Relaxed structures: Al3Sc(111) on Al-ended Ta2AlC(0001) (211 MAX structure)

The metal film is strained to fit the substrate, and the learned potential PET-MAD placed it. DFT then relaxed the substrate's upper half and the film's two nearest planes, with the rest of the film rigid.

The substrate's slab alone (26 Al, 26 C and 52 Ta atoms), relaxed in r2SCAN+rVV10:
104
Lattice="-10.7403 2.6576 0 -7.6717 -7.9726 0 0 0 32.3132" pbc="T T F"
Ta -13.806 -6.2 5.5
Ta -10.738 -6.2 5.5
Ta -7.669 -6.2 5.5
Ta -15.341 -3.542 5.5
Ta -12.272 -3.542 5.5
Ta -9.204 -3.542 5.5
Ta -6.135 -3.542 5.5
Ta -13.807 -0.885 5.5
Ta -10.738 -0.885 5.5
Ta -7.669 -0.885 5.5
Ta -4.6 -0.885 5.5
Ta -1.532 -0.885 5.5
Ta -9.203 1.773 5.5
C -18.41 -5.314 6.7
C -15.341 -5.314 6.7
C -12.273 -5.314 6.7
C -9.204 -5.314 6.7
C -6.135 -5.314 6.7
C -13.807 -2.657 6.7
C -10.738 -2.657 6.7
C -7.67 -2.657 6.7
C -4.601 -2.657 6.7
C -12.273 0.001 6.7
C -9.204 0.001 6.7
C -6.135 0.001 6.7
C -3.067 0.001 6.7
Ta -9.204 -7.086 7.965
Ta -16.876 -4.429 7.965
Ta -13.807 -4.429 7.965
Ta -10.739 -4.429 7.965
Ta -7.67 -4.429 7.965
Ta -4.601 -4.429 7.965
Ta -12.273 -1.771 7.965
Ta -9.204 -1.771 7.965
Ta -6.136 -1.771 7.965
Ta -3.067 -1.771 7.965
Ta -10.739 0.886 7.965
Ta -7.67 0.886 7.965
Ta -4.601 0.886 7.965
Al -13.809 -6.201 10.207
Al -10.74 -6.201 10.207
Al -7.672 -6.201 10.207
Al -15.343 -3.543 10.207
Al -12.275 -3.543 10.207
Al -9.206 -3.543 10.207
Al -6.137 -3.543 10.207
Al -13.809 -0.886 10.207
Al -10.74 -0.886 10.207
Al -7.672 -0.886 10.207
Al -4.603 -0.886 10.207
Al -1.534 -0.886 10.207
Al -9.206 1.772 10.207
Ta -9.206 -7.087 12.427
Ta -16.878 -4.429 12.427
Ta -13.809 -4.429 12.427
Ta -10.74 -4.429 12.427
Ta -7.672 -4.429 12.427
Ta -4.603 -4.429 12.427
Ta -12.275 -1.772 12.427
Ta -9.206 -1.772 12.427
Ta -6.137 -1.772 12.427
Ta -3.069 -1.772 12.427
Ta -10.74 0.886 12.427
Ta -7.672 0.886 12.427
Ta -4.603 0.886 12.427
C -15.346 -5.317 13.688
C -12.278 -5.317 13.688
C -9.209 -5.317 13.688
C -6.14 -5.317 13.688
C -13.812 -2.659 13.688
C -10.743 -2.659 13.688
C -7.675 -2.659 13.688
C -4.606 -2.659 13.688
C -12.278 -0.002 13.688
C -9.209 -0.002 13.688
C -6.14 -0.002 13.688
C -3.072 -0.002 13.688
C -0.003 -0.002 13.688
Ta -13.815 -6.204 14.944
Ta -10.746 -6.204 14.944
Ta -7.677 -6.204 14.944
Ta -15.349 -3.547 14.944
Ta -12.28 -3.547 14.944
Ta -9.212 -3.547 14.944
Ta -6.143 -3.547 14.944
Ta -13.815 -0.889 14.944
Ta -10.746 -0.889 14.944
Ta -7.677 -0.889 14.944
Ta -4.609 -0.889 14.944
Ta -1.54 -0.889 14.944
Ta -9.212 1.768 14.944
Al -9.209 -7.088 17.164
Al -16.88 -4.431 17.164
Al -13.812 -4.431 17.164
Al -10.743 -4.431 17.164
Al -7.674 -4.431 17.164
Al -4.606 -4.431 17.164
Al -12.277 -1.773 17.164
Al -9.209 -1.773 17.164
Al -6.14 -1.773 17.164
Al -3.071 -1.773 17.164
Al -10.743 0.885 17.164
Al -7.674 0.884 17.164
Al -4.606 0.884 17.164

The strained film alone (48 Al and 16 Sc atoms), relaxed in r2SCAN+rVV10:
64
Lattice="-10.7403 2.6576 0 -7.6717 -7.9726 0 0 0 32.3132" pbc="T T F"
Al -11.504 -5.779 19.229
Al -6.896 -4.466 19.228
Al -16.874 -4.45 19.229
Al -9.598 -3.798 19.229
Al -12.267 -3.137 19.228
Al -14.968 -2.469 19.229
Al -7.668 -1.792 19.229
Al -13.038 -0.464 19.229
Al -3.061 -0.479 19.228
Al -5.762 0.189 19.229
Al -8.431 0.849 19.228
Al -11.132 1.517 19.229
Sc -8.821 -6.453 19.452
Sc -14.191 -5.124 19.452
Sc -4.985 -2.466 19.452
Sc -10.355 -1.138 19.452
Al -7.263 -6.003 21.746
Al -9.989 -5.329 21.746
Al -12.633 -4.674 21.746
Al -15.36 -4 21.746
Al -5.374 -4.041 21.746
Al -10.745 -2.713 21.746
Al -3.427 -2.017 21.746
Al -6.154 -1.342 21.746
Al -8.797 -0.688 21.746
Al -1.539 -0.055 21.746
Al -11.524 -0.014 21.746
Al -6.909 1.274 21.746
Sc -8.054 -3.352 21.801
Sc -13.424 -2.024 21.801
Sc -4.218 0.634 21.801
Sc -9.588 1.963 21.801
Al -7.671 -7.56 24.174
Al -10.356 -6.895 24.174
Al -13.041 -6.231 24.174
Al -15.726 -5.566 24.174
Sc -5.753 -5.566 24.174
Al -8.438 -4.902 24.174
Sc -11.123 -4.238 24.174
Al -13.808 -3.573 24.174
Al -3.835 -3.573 24.174
Al -6.52 -2.909 24.174
Al -9.205 -2.244 24.174
Al -11.89 -1.58 24.174
Sc -1.917 -1.58 24.174
Al -4.602 -0.916 24.174
Sc -7.287 -0.251 24.174
Al -9.972 0.413 24.174
Sc -8.822 -6.452 26.529
Al -11.507 -5.788 26.529
Sc -14.192 -5.123 26.529
Al -16.877 -4.459 26.529
Al -6.904 -4.459 26.529
Al -9.589 -3.795 26.529
Al -12.274 -3.13 26.529
Al -14.959 -2.466 26.529
Sc -4.986 -2.466 26.529
Al -7.671 -1.801 26.529
Sc -10.356 -1.137 26.529
Al -13.041 -0.473 26.529
Al -3.068 -0.473 26.529
Al -5.753 0.192 26.529
Al -8.438 0.856 26.529
Al -11.123 1.52 26.529
